Relaxed structures from a DFT study of one Ir atom on free-standing graphene with a six-atom hole (one ring) whose 6 rim atoms are replaced by N

They can include metastable forms and reference structures, such as a clean host or a free molecule. Learned potentials proposed many of the starting structures, and made any amorphous part.

A slab (C60IrN6, net moment 2 μB), relaxed in r2SCAN+rVV10:
67
Lattice="14.7285 0 0 -7.3642 12.7552 0 0 0 14" pbc="T T F"
Ir 13.705 0.008 6.993
C 3.617 0.739 7.01
C 6.12 0.708 7.007
C 8.582 0.706 6.997
C 11.042 0.71 6.989
N 12.279 1.341 6.99
N 2.458 1.415 7.007
C 4.882 1.415 7.009
C 7.351 1.419 7.002
C 9.817 1.414 6.992
C 12.305 2.732 6.993
N 0.002 2.791 6.996
C 2.456 2.756 7.004
C 4.897 2.832 7.007
C 7.359 2.838 7.002
C 9.824 2.828 6.995
C -1.166 3.47 6.996
C 1.173 3.478 7
C 3.666 3.531 7.006
C 8.593 3.547 6.999
C 11.075 3.497 6.995
C 6.132 3.552 7.005
C -1.218 4.913 6.999
C 1.223 4.918 7.001
C 11.06 4.93 6.999
C 3.68 4.958 7.003
C 6.136 4.972 7.004
C 8.592 4.968 7.002
C -2.446 5.642 7.001
C 0.002 5.638 7.001
C 2.453 5.659 7.001
C 4.907 5.685 7.003
C 7.364 5.688 7.003
C 9.827 5.667 7.002
C -2.455 7.07 7.005
C 0.003 7.068 7.003
C 2.464 7.088 7
C 4.917 7.113 7
C 7.364 7.118 7.002
C 9.817 7.097 7.005
C -3.684 7.799 7.007
C -1.227 7.783 7.006
C 1.228 7.788 7.001
C 3.696 7.823 6.998
C 6.144 7.844 7
C 8.585 7.838 7.004
C -3.697 9.223 7.009
C -1.23 9.204 7.007
C 1.232 9.209 7
C 3.713 9.258 6.994
C 6.194 9.284 6.997
C 8.534 9.281 7.004
C -2.467 9.924 7.01
C -0.004 9.917 7.004
C 2.461 9.927 6.995
C -4.91 10 7.008
C 4.94 10.019 6.993
N 7.365 9.969 6.999
N -4.904 11.34 7.01
C -2.48 11.341 7.01
C -0.011 11.337 7.003
C 2.455 11.341 6.993
N 4.912 11.413 6.99
C -3.747 12.017 7.011
C -1.244 12.048 7.007
C 3.68 12.043 6.989
C 1.217 12.05 6.997
